Relaxed structures from a DFT study of CH3CH2O adsorbed on Ru(0001)

They can include metastable forms and reference structures, such as a clean host or a free molecule. Learned potentials proposed many of the starting structures, and made any amorphous part.

A slab (C2H5ORu64), relaxed in rev-vdW-DF2 with the first 32 atoms held:
72
Lattice="10.8425 0 0 -5.4212 9.3898 0 0 0 25" pbc="T T F"
Ru 0 1.565 6
Ru 2.711 1.565 6
Ru 5.421 1.565 6
Ru 8.132 1.565 6
Ru -1.355 3.912 6
Ru 1.355 3.912 6
Ru 4.066 3.912 6
Ru 6.777 3.912 6
Ru -2.711 6.26 6
Ru 0 6.26 6
Ru 2.711 6.26 6
Ru 5.421 6.26 6
Ru -4.066 8.607 6
Ru -1.355 8.607 6
Ru 1.355 8.607 6
Ru 4.066 8.607 6
Ru 1.355 0.783 8.138
Ru 4.066 0.783 8.138
Ru 6.777 0.783 8.138
Ru 9.487 0.783 8.138
Ru 0 3.13 8.138
Ru 2.711 3.13 8.138
Ru 5.421 3.13 8.138
Ru 8.132 3.13 8.138
Ru -1.355 5.477 8.138
Ru 1.355 5.477 8.138
Ru 4.066 5.477 8.138
Ru 6.777 5.477 8.138
Ru -2.711 7.825 8.138
Ru 0 7.825 8.138
Ru 2.711 7.825 8.138
Ru 5.421 7.825 8.138
Ru 1.362 3.909 10.234
Ru -0.002 1.565 10.276
Ru 2.723 1.565 10.277
Ru 5.43 1.56 10.268
Ru 8.136 1.559 10.267
Ru -1.349 3.899 10.276
Ru 4.072 3.902 10.277
Ru 6.785 3.909 10.272
Ru -2.708 6.259 10.267
Ru 0.015 6.261 10.276
Ru 2.709 6.262 10.276
Ru 5.431 6.257 10.266
Ru -4.058 8.6 10.267
Ru -1.349 8.602 10.271
Ru 1.362 8.606 10.268
Ru 4.073 8.603 10.273
Ru 1.358 0.734 12.323
Ru 4.072 0.781 12.331
Ru 6.778 0.782 12.337
Ru 9.486 0.781 12.333
Ru 5.425 3.126 12.331
Ru 8.135 3.125 12.333
Ru -1.386 5.495 12.321
Ru 4.107 5.499 12.323
Ru 6.779 5.469 12.333
Ru -2.702 7.826 12.333
Ru 0.005 7.824 12.332
Ru 2.712 7.825 12.333
Ru 5.422 7.824 12.331
Ru -0.006 3.125 12.36
Ru 2.725 3.123 12.36
Ru 1.358 5.485 12.361
O 1.364 3.913 13.824
C 1.374 3.909 15.276
H 0.513 1.934 15.46
H 2.302 1.965 15.453
H 0.471 4.452 15.596
H 2.265 4.48 15.584
C 1.4 2.492 15.8
H 1.404 2.503 16.9

A slab (C2H5ORu64), relaxed in rev-vdW-DF2 with the first 32 atoms held:
72
Lattice="10.8425 0 0 -5.4212 9.3898 0 0 0 25" pbc="T T F"
Ru 0 1.565 6
Ru 2.711 1.565 6
Ru 5.421 1.565 6
Ru 8.132 1.565 6
Ru -1.355 3.912 6
Ru 1.355 3.912 6
Ru 4.066 3.912 6
Ru 6.777 3.912 6
Ru -2.711 6.26 6
Ru 0 6.26 6
Ru 2.711 6.26 6
Ru 5.421 6.26 6
Ru -4.066 8.607 6
Ru -1.355 8.607 6
Ru 1.355 8.607 6
Ru 4.066 8.607 6
Ru 1.355 0.783 8.138
Ru 4.066 0.783 8.138
Ru 6.777 0.783 8.138
Ru 9.487 0.783 8.138
Ru 0 3.13 8.138
Ru 2.711 3.13 8.138
Ru 5.421 3.13 8.138
Ru 8.132 3.13 8.138
Ru -1.355 5.477 8.138
Ru 1.355 5.477 8.138
Ru 4.066 5.477 8.138
Ru 6.777 5.477 8.138
Ru -2.711 7.825 8.138
Ru 0 7.825 8.138
Ru 2.711 7.825 8.138
Ru 5.421 7.825 8.138
Ru 8.138 1.561 10.233
Ru 0.007 1.554 10.277
Ru 2.719 1.562 10.272
Ru 5.428 1.552 10.276
Ru -1.356 3.914 10.276
Ru 1.366 3.909 10.267
Ru 4.068 3.911 10.267
Ru 6.791 3.914 10.276
Ru -2.703 6.259 10.267
Ru 0.007 6.256 10.273
Ru 2.718 6.253 10.266
Ru 5.428 6.255 10.272
Ru -4.057 8.602 10.268
Ru -1.351 8.602 10.268
Ru 1.353 8.607 10.276
Ru 4.079 8.607 10.277
Ru 1.36 0.778 12.331
Ru 4.069 0.779 12.332
Ru 2.714 3.122 12.333
Ru 5.39 3.148 12.321
Ru 0.043 3.152 12.323
Ru -1.354 5.479 12.333
Ru 1.357 5.477 12.331
Ru 4.074 5.479 12.333
Ru 6.782 5.477 12.333
Ru -2.71 7.824 12.337
Ru 0 7.824 12.333
Ru 2.713 7.778 12.323
Ru 5.427 7.824 12.331
Ru 6.772 0.777 12.361
Ru 9.5 0.774 12.36
Ru 8.133 3.138 12.359
O 8.136 1.558 13.824
C 8.145 1.556 15.275
H -0.558 1.809 15.452
H -1.487 3.338 15.455
H 8.135 0.5 15.588
H 7.204 2.034 15.594
C 9.357 2.292 15.798
H 9.349 2.285 16.898

A slab (C2H5ORu64), relaxed in rev-vdW-DF2 with the first 32 atoms held:
72
Lattice="10.8425 0 0 -5.4212 9.3898 0 0 0 25" pbc="T T F"
Ru 0 1.565 6
Ru 2.711 1.565 6
Ru 5.421 1.565 6
Ru 8.132 1.565 6
Ru -1.355 3.912 6
Ru 1.355 3.912 6
Ru 4.066 3.912 6
Ru 6.777 3.912 6
Ru -2.711 6.26 6
Ru 0 6.26 6
Ru 2.711 6.26 6
Ru 5.421 6.26 6
Ru -4.066 8.607 6
Ru -1.355 8.607 6
Ru 1.355 8.607 6
Ru 4.066 8.607 6
Ru 1.355 0.783 8.138
Ru 4.066 0.783 8.138
Ru 6.777 0.783 8.138
Ru 9.487 0.783 8.138
Ru 0 3.13 8.138
Ru 2.711 3.13 8.138
Ru 5.421 3.13 8.138
Ru 8.132 3.13 8.138
Ru -1.355 5.477 8.138
Ru 1.355 5.477 8.138
Ru 4.066 5.477 8.138
Ru 6.777 5.477 8.138
Ru -2.711 7.825 8.138
Ru 0 7.825 8.138
Ru 2.711 7.825 8.138
Ru 5.421 7.825 8.138
Ru 0.008 1.558 10.27
Ru 2.719 1.558 10.269
Ru 5.425 1.563 10.271
Ru 8.143 1.563 10.272
Ru -1.352 3.91 10.269
Ru 1.363 3.908 10.267
Ru 4.076 3.909 10.269
Ru 6.782 3.902 10.278
Ru -2.699 6.253 10.255
Ru 0.004 6.258 10.269
Ru 2.721 6.257 10.27
Ru 5.421 6.253 10.259
Ru -4.06 8.611 10.259
Ru -1.343 8.608 10.278
Ru 1.362 8.599 10.272
Ru 4.066 8.607 10.276
Ru 1.361 0.823 12.332
Ru 4.074 0.787 12.332
Ru 6.78 0.78 12.335
Ru 9.486 0.788 12.332
Ru 0.004 3.13 12.333
Ru 2.709 3.131 12.333
Ru 5.421 3.121 12.333
Ru 8.139 3.119 12.331
Ru -1.319 5.456 12.329
Ru 1.358 5.474 12.333
Ru 4.034 5.452 12.332
Ru 6.781 5.496 12.346
Ru -2.725 7.812 12.346
Ru 0.013 7.824 12.331
Ru 2.705 7.823 12.332
Ru 5.44 7.814 12.35
O 6.772 7.045 13.864
C -4.053 7.04 15.309
H -2.751 5.321 15.47
H -1.903 6.895 15.471
H 5.876 6.514 15.636
H -4.113 8.092 15.633
C -2.801 6.364 15.82
H -2.8 6.362 16.92

A slab (C2H5ORu64), relaxed in rev-vdW-DF2 with the first 32 atoms held:
72
Lattice="10.8425 0 0 -5.4212 9.3898 0 0 0 25" pbc="T T F"
Ru 0 1.565 6
Ru 2.711 1.565 6
Ru 5.421 1.565 6
Ru 8.132 1.565 6
Ru -1.355 3.912 6
Ru 1.355 3.912 6
Ru 4.066 3.912 6
Ru 6.777 3.912 6
Ru -2.711 6.26 6
Ru 0 6.26 6
Ru 2.711 6.26 6
Ru 5.421 6.26 6
Ru -4.066 8.607 6
Ru -1.355 8.607 6
Ru 1.355 8.607 6
Ru 4.066 8.607 6
Ru 1.355 0.783 8.138
Ru 4.066 0.783 8.138
Ru 6.777 0.783 8.138
Ru 9.487 0.783 8.138
Ru 0 3.13 8.138
Ru 2.711 3.13 8.138
Ru 5.421 3.13 8.138
Ru 8.132 3.13 8.138
Ru -1.355 5.477 8.138
Ru 1.355 5.477 8.138
Ru 4.066 5.477 8.138
Ru 6.777 5.477 8.138
Ru -2.711 7.825 8.138
Ru 0 7.825 8.138
Ru 2.711 7.825 8.138
Ru 5.421 7.825 8.138
Ru 0.006 1.568 10.257
Ru 2.722 1.565 10.278
Ru 5.428 1.557 10.272
Ru 8.132 1.565 10.275
Ru -1.348 3.905 10.27
Ru 1.363 3.905 10.269
Ru 4.069 3.91 10.271
Ru 6.787 3.91 10.272
Ru 5.427 6.249 10.278
Ru -2.707 6.258 10.269
Ru 0.007 6.256 10.267
Ru 2.721 6.257 10.269
Ru -4.054 8.6 10.257
Ru -1.351 8.606 10.269
Ru 1.365 8.604 10.27
Ru 4.066 8.6 10.259
Ru 1.342 0.768 12.346
Ru 4.078 0.781 12.331
Ru 6.772 0.781 12.332
Ru 9.506 0.771 12.349
Ru 2.72 3.135 12.332
Ru 5.425 3.128 12.335
Ru 8.13 3.135 12.331
Ru 0.005 3.171 12.332
Ru -1.352 5.478 12.333
Ru 1.354 5.479 12.332
Ru 4.066 5.468 12.333
Ru 6.784 5.468 12.332
Ru -2.674 7.804 12.329
Ru 0.002 7.822 12.333
Ru 2.678 7.8 12.332
Ru 5.426 7.843 12.347
O 5.421 9.385 13.863
C -0.002 0.011 15.308
H -0.879 1.98 15.473
H 0.91 1.964 15.475
H -4.532 8.839 15.633
H 4.517 8.855 15.633
C 0.01 1.433 15.823
H 0.009 1.432 16.923

A slab (C2H5ORu64), relaxed in rev-vdW-DF2 with the first 32 atoms held:
72
Lattice="10.8425 0 0 -5.4212 9.3898 0 0 0 25" pbc="T T F"
Ru 0 1.565 6
Ru 2.711 1.565 6
Ru 5.421 1.565 6
Ru 8.132 1.565 6
Ru -1.355 3.912 6
Ru 1.355 3.912 6
Ru 4.066 3.912 6
Ru 6.777 3.912 6
Ru -2.711 6.26 6
Ru 0 6.26 6
Ru 2.711 6.26 6
Ru 5.421 6.26 6
Ru -4.066 8.607 6
Ru -1.355 8.607 6
Ru 1.355 8.607 6
Ru 4.066 8.607 6
Ru 1.355 0.783 8.138
Ru 4.066 0.783 8.138
Ru 6.777 0.783 8.138
Ru 9.487 0.783 8.138
Ru 0 3.13 8.138
Ru 2.711 3.13 8.138
Ru 5.421 3.13 8.138
Ru 8.132 3.13 8.138
Ru -1.355 5.477 8.138
Ru 1.355 5.477 8.138
Ru 4.066 5.477 8.138
Ru 6.777 5.477 8.138
Ru -2.711 7.825 8.138
Ru 0 7.825 8.138
Ru 2.711 7.825 8.138
Ru 5.421 7.825 8.138
Ru 0.01 1.565 10.264
Ru 2.719 1.557 10.275
Ru 5.426 1.562 10.281
Ru 8.145 1.559 10.263
Ru -1.35 3.906 10.265
Ru 1.359 3.912 10.274
Ru 4.074 3.909 10.267
Ru 6.786 3.907 10.274
Ru -2.705 6.256 10.271
Ru 0.007 6.257 10.268
Ru 2.717 6.255 10.28
Ru 5.427 6.259 10.274
Ru -4.063 8.603 10.266
Ru -1.347 8.604 10.269
Ru 1.356 8.6 10.263
Ru 4.073 8.61 10.263
Ru 1.379 0.783 12.324
Ru 4.057 0.778 12.335
Ru 6.748 0.783 12.338
Ru 0.016 3.148 12.325
Ru 2.714 3.128 12.331
Ru 5.418 3.142 12.332
Ru 8.125 3.153 12.325
Ru -1.355 5.475 12.333
Ru 1.35 5.468 12.335
Ru 4.076 5.463 12.331
Ru 6.78 5.478 12.336
Ru -2.709 7.824 12.334
Ru -0.022 7.807 12.329
Ru 2.7 7.791 12.337
Ru 5.439 7.803 12.325
Ru 9.488 0.779 12.368
H 7.199 0.551 14.305
H 2.697 8.334 14.321
O 9.294 0.681 14.363
C 8.157 0.034 14.729
C 2.54 9.335 16.236
H 1.606 8.806 16.47
H 7.922 0.958 16.66
H 3.386 8.794 16.682
